Relaxed crystal structures

Sr2La2CoFeO8 (Amm2), relaxed in HSE06:
{"group": "Amm2", "cell": {"a": 5.405, "b": 5.402, "c": 12.45}, "sites": [["Sr", "2a", 0, 0, 0], ["Sr", "2b", 0.5, 0, 0.2123], ["La", "2a", 0, 0, 0.7174], ["La", "2b", 0.5, 0, 0.4917], ["Co", "2a", 0, 0, 0.3539], ["Fe", "2b", 0.5, 0, 0.8581], ["O", "2a", 0, 0, 0.1984], ["O", "2a", 0, 0, 0.5216], ["O", "2b", 0.5, 0, 0.0183], ["O", "2b", 0.5, 0, 0.6801], ["O", "8f", 0.245, 0.2471, 0.3541]]}

Sr2CoSi2O7 (P-421m), relaxed in HSE06:
{"group": "P-42_1m", "cell": {"a": 8.039, "c": 5.179}, "sites": [["Sr", "4e", 0.3334, 0.1666, 0.5066], ["Co", "2a", 0, 0, 0], ["Si", "4e", 0.1381, 0.3619, 0.9452], ["O", "2c", 0.5, 0, 0.1623], ["O", "4e", 0.1398, 0.3602, 0.2538], ["O", "8f", 0.0799, 0.1916, 0.8006]]}

Co4B6O13 (I-43m), relaxed in HSE06:
{"group": "I-43m", "cell": {"a": 7.471}, "sites": [["Co", "8c", 0.1534, 0.1534, 0.1534], ["B", "12d", 0.25, 0.5, 0], ["O", "2a", 0, 0, 0], ["O", "24g", 0.1406, 0.1406, 0.4168]]}

LiCo4AlO8 (F-43m), relaxed in HSE06:
{"group": "F-43m", "cell": {"a": 7.913}, "sites": [["Li", "4a", 0, 0, 0], ["Al", "4c", 0.25, 0.25, 0.25], ["Co", "16e", 0.6275, 0.6275, 0.6275], ["O", "16e", 0.8613, 0.8613, 0.8613], ["O", "16e", 0.3814, 0.3814, 0.3814]]}

CoCr2O4 (Fd-3m), relaxed in HSE06:
{"group": "Fd-3m", "origin": 2, "cell": {"a": 8.329}, "sites": [["Co", "8a", 0.125, 0.125, 0.125], ["Cr", "16d", 0.5, 0.5, 0.5], ["O", "32e", 0.2622, 0.2622, 0.2622]]}

Mg6CoO7 (R-3), relaxed in HSE06:
{"group": "R-3", "cell": {"a": 7.876, "c": 7.286}, "sites": [["Co", "3a", 0, 0, 0], ["Mg", "18f", 0.1438, 0.4283, -0.0006], ["O", "3b", 0, 0, 0.5], ["O", "18f", 0.1404, 0.4262, 0.4982]]}

Li3Co3TaO7 (R3), relaxed in HSE06:
{"group": "R3", "cell": {"a": 7.864, "c": 7.358}, "sites": [["Ta", "3a", 0, 0, 0], ["Li", "9b", 0.1445, 0.4376, -0.0003], ["Co", "9b", 0.8562, 0.5656, -0.0208], ["O", "3a", 0, 0, 0.4937], ["O", "9b", 0.157, 0.442, 0.4963], ["O", "9b", 0.8515, 0.5604, 0.4754]]}

Mg7Co2O9 (Fm-3m), relaxed in HSE06:
{"group": "Fm-3m", "cell": {"a": 12.64}, "sites": [["Co", "24e", 0.1673, 0, 0], ["Mg", "32f", 0.1664, 0.1664, 0.1664], ["Mg", "4b", 0.5, 0.5, 0.5], ["Mg", "48i", 0.5, 0.1663, 0.1663], ["O", "4a", 0, 0, 0], ["O", "48h", 0, 0.1683, 0.1683], ["O", "24e", 0.3352, 0, 0], ["O", "32f", 0.3335, 0.3335, 0.3335]]}

Mg16Co3O19 (R-3), relaxed in HSE06:
{"group": "R-3", "cell": {"a": 12.978, "c": 14.584}, "sites": [["Co", "18f", 0.5255, 0.3154, 0.2495], ["Mg", "6c", 0, 0, 0.2496], ["Mg", "18f", 0.1589, 0.8952, 0.2504], ["Mg", "18f", 0.3163, 0.7897, 0.2502], ["Mg", "18f", 0.6308, 0.5773, 0.2506], ["Mg", "18f", 0.8422, 0.1053, 0.2499], ["Mg", "18f", 0.3674, 0.4206, 0.2495], ["O", "3a", 0, 0, 0], ["O", "18f", 0.1597, 0.8939, 0.0001], ["O", "18f", 0.3161, 0.7896, 0], ["O", "18f", 0.6318, 0.579, 0.0001], ["O", "3b", 0, 0, 0.5], ["O", "18f", 0.1572, 0.8941, 0.5], ["O", "18f", 0.3152, 0.7904, 0.4983], ["O", "18f", 0.6311, 0.5805, 0.5011]]}

Mg13Co3O16 (Pm-3m), relaxed in HSE06:
{"group": "Pm-3m", "cell": {"a": 8.422}, "sites": [["Co", "6e", 0.2501, 0, 0], ["Mg", "8g", 0.2495, 0.2495, 0.2495], ["Mg", "12h", 0.2499, 0.5, 0], ["Mg", "6f", 0.2499, 0.5, 0.5], ["O", "1a", 0, 0, 0], ["O", "12i", 0, 0.2523, 0.2523], ["O", "3d", 0.5, 0, 0], ["O", "12j", 0.5, 0.2498, 0.2498], ["O", "3c", 0, 0.5, 0.5], ["O", "1b", 0.5, 0.5, 0.5]]}

Ni7Co2O9 (Fm-3m), relaxed in r2SCAN:
{"group": "Fm-3m", "cell": {"a": 12.534}, "sites": [["Co", "24e", 0.1672, 0, 0], ["Ni", "32f", 0.167, 0.167, 0.167], ["Ni", "4b", 0.5, 0.5, 0.5], ["Ni", "48i", 0.5, 0.1664, 0.1664], ["O", "4a", 0, 0, 0], ["O", "48h", 0, 0.168, 0.168], ["O", "24e", 0.3342, 0, 0], ["O", "32f", 0.3332, 0.3332, 0.3332]]}

Mg17Co3O20 (I4/m), relaxed in HSE06:
{"group": "I4/m", "cell": {"a": 9.413, "c": 16.839}, "sites": [["Co", "8h", 0.2008, 0.8994, 0], ["Co", "4e", 0, 0, 0.1258], ["Mg", "4c", 0, 0.5, 0], ["Mg", "8h", 0.3986, 0.301, 0], ["Mg", "4e", 0, 0, 0.3756], ["Mg", "16i", 0.2989, 0.0997, 0.1248], ["Mg", "16i", 0.4011, 0.7999, 0.125], ["Mg", "16i", 0.2, 0.8998, 0.2505], ["Mg", "4d", 0, 0.5, 0.25], ["O", "2a", 0, 0, 0], ["O", "2b", 0, 0, 0.5], ["O", "8h", 0.3027, 0.101, 0], ["O", "8h", 0.4027, 0.7988, 0], ["O", "16i", 0.2021, 0.8991, 0.1264], ["O", "8g", 0, 0.5, 0.1249], ["O", "16i", 0.3994, 0.3002, 0.1248], ["O", "4e", 0, 0, 0.2518], ["O", "16i", 0.2998, 0.0996, 0.2499]]}

Mg7Co2O9 (C2/m), relaxed in HSE06:
{"group": "C2/m", "cell": {"a": 9.424, "b": 4.212, "c": 8.932, "beta": 108.43}, "sites": [["Mg", "2a", 0, 0, 0], ["Mg", "4i", 0.3336, 0, 0.1113], ["Co", "4i", 0.6671, 0, 0.2232], ["Mg", "4i", -0.0014, 0, 0.332], ["Mg", "4i", 0.333, 0, 0.4451], ["O", "2b", 0, 0.5, 0], ["O", "4i", 0.8355, 0, 0.1094], ["O", "4i", 0.1668, 0, 0.2225], ["O", "4i", 0.4971, 0, 0.334], ["O", "4i", 0.8351, 0, 0.4477]]}

Mg7Co2O9 (Cmmm), relaxed in HSE06:
{"group": "Cmmm", "cell": {"a": 4.212, "b": 37.91, "c": 4.213}, "sites": [["Co", "4i", 0, 0.0556, 0], ["Co", "4i", 0, 0.167, 0], ["Mg", "2b", 0.5, 0, 0], ["Mg", "2d", 0, 0, 0.5], ["Mg", "4i", 0, 0.278, 0], ["Mg", "4i", 0, 0.3888, 0], ["Mg", "4j", 0, 0.1112, 0.5], ["Mg", "4j", 0, 0.2222, 0.5], ["Mg", "4j", 0, 0.3334, 0.5], ["Mg", "4j", 0, 0.4444, 0.5], ["O", "2a", 0, 0, 0], ["O", "2c", 0.5, 0, 0.5], ["O", "4i", 0, 0.1112, 0], ["O", "4i", 0, 0.2229, 0], ["O", "4i", 0, 0.3333, 0], ["O", "4i", 0, 0.4444, 0], ["O", "4j", 0, 0.0556, 0.5], ["O", "4j", 0, 0.1667, 0.5], ["O", "4j", 0, 0.278, 0.5], ["O", "4j", 0, 0.3889, 0.5]]}
